Relaxed surfaces of In3S4 (C2/m)

Miller indices refer to the conventional cell with roughly a = 12.8 Å, b = 3.8 Å, c = 6.7 Å, beta = 101.8°. A slab's termination, or an adsorbate's site, needn't be the most stable one. Unless it was free, the lattice is the bulk crystal's, which may come from another functional.

A (100) slab (12 In and 16 S atoms), relaxed in r2SCAN:
28
Lattice="6.6072 0 0 0 7.6504 0 0 0 26.9678" pbc="T T F"
In 6.518 0 7.002
S 4.3 0 8.913
S 4.275 3.825 8.891
S 0.904 1.876 8.971
S 0.904 5.775 8.971
In 5.307 1.943 10.212
In 5.307 5.707 10.212
In 2.136 3.825 10.302
In 2.072 0 10.367
S 3.171 1.911 11.799
S 3.171 5.74 11.799
S 0.013 0 12.025
S 0.054 3.825 11.966
In 1.112 1.906 13.484
In 1.112 5.745 13.484
S 2.211 0 14.942
S 2.17 3.825 15.002
S 5.66 1.911 15.169
S 5.66 5.74 15.169
In 0.151 0 16.601
In 0.088 3.825 16.666
In 3.524 1.943 16.756
In 3.524 5.707 16.756
S 1.32 1.876 17.997
S 1.32 5.775 17.997
S 4.53 0 18.054
S 4.556 3.825 18.076
In 2.313 0 19.966

A (100) slab (6 In and 8 S atoms), relaxed in r2SCAN with the first 7 atoms held:
14
Lattice="3.8252 0 0 0 6.6072 0 0 0 25.3446" pbc="T T F"
S 0 2.155 10.182
S 1.913 5.541 10.238
In 0 0 11.861
S 1.913 1.066 13.484
S 0 4.453 13.539
In 1.913 5.46 14.97
In 0 2.259 15.065
S 1.913 3.216 7.208
S 0 6.573 7.292
In 0 4.331 8.339
In 1.913 1.08 8.645
S 0 0.055 16.491
S 1.913 3.283 16.474
In 1.913 1.114 18.335

A (201) slab (24 In and 32 S atoms), relaxed in r2SCAN:
56
Lattice="7.6504 0 0 -1.9126 9.9724 0 0 0 31.0731" pbc="T T F"
In 5.735 9.842 7.079
S 1.879 2.01 7.859
S 5.772 2.02 7.853
In 0.001 3.704 8.549
In 3.825 3.705 8.528
S 1.919 5.404 8.772
S 5.732 5.41 8.783
S 1.917 9.368 9.921
S 5.736 9.397 9.902
In 1.941 1.055 10.286
In 5.712 1.065 10.287
S -0.004 3.013 11.019
S 3.828 3.002 10.998
In 1.907 4.906 11.327
In 5.743 4.901 11.334
S -0.009 6.715 11.98
S 3.835 6.71 11.984
In 1.914 8.715 12.391
In 5.737 8.675 12.433
S 1.9 0.371 12.932
S 5.75 0.371 12.935
S 1.914 4.258 14.011
S 5.737 4.256 14.009
In 0 5.929 14.506
In 3.825 5.929 14.509
S 1.912 7.885 14.934
S 5.739 7.872 14.969
In 0 9.717 15.536
In 3.825 9.716 15.537
S -0.001 1.589 16.104
S 3.826 1.575 16.139
In 1.913 3.531 16.564
In 5.737 3.531 16.567
S 0.001 5.204 17.064
S 3.824 5.202 17.062
S -0.013 9.089 18.138
S 3.837 9.089 18.142
In 0.001 0.785 18.64
In 3.824 0.745 18.683
S 5.747 2.745 19.094
S 1.903 2.75 19.089
In -0.006 4.559 19.74
In 3.831 4.554 19.746
S 5.742 6.447 20.054
S 1.909 6.458 20.076
In 0.026 8.396 20.786
In 3.796 8.405 20.787
S 0.002 0.063 21.171
S 3.821 0.092 21.152
S 0.006 4.05 22.29
S 3.819 4.056 22.301
In 1.913 5.755 22.545
In 5.737 5.756 22.524
S -0.034 7.44 23.22
S 3.859 7.45 23.214
In 5.74 9.59 23.994
